Relaxed crystal structures

Sr3Ta6Si4O26 (P-62m), relaxed in r2SCAN:
{"group": "P-62m", "cell": {"a": 8.932, "c": 7.633}, "sites": [["Sr", "3f", 0.3993, 0, 0], ["Ta", "6i", 0.7616, 0, 0.255], ["Si", "4h", "1/3", "2/3", 0.2891], ["O", "2d", "1/3", "2/3", 0.5], ["O", "3f", 0.7848, 0, 0], ["O", "3g", 0.713, 0, 0.5], ["O", "6i", 0.187, 0, 0.2713], ["O", "12l", 0.1774, 0.6868, 0.2061]]}

BaSiTeO6 (P312), relaxed in r2SCAN:
{"group": "P312", "cell": {"a": 4.98, "c": 5.849}, "sites": [["Ba", "1a", 0, 0, 0], ["Si", "1d", "1/3", "2/3", 0.5], ["Te", "1f", "2/3", "1/3", 0.5], ["O", "6l", 0.0185, 0.3964, 0.6794]]}

LaSiO3F (P-62c), relaxed in r2SCAN:
{"group": "P-62c", "cell": {"a": 7.082, "c": 10.892}, "sites": [["La", "6g", 0.3558, 0, 0], ["Si", "6h", 0.0468, 0.7751, 0.25], ["O", "6h", 0.2351, 0.0414, 0.25], ["O", "12i", 0.0772, 0.6815, 0.1232], ["F", "2a", 0, 0, 0], ["F", "4f", "1/3", "2/3", 0.5749]]}
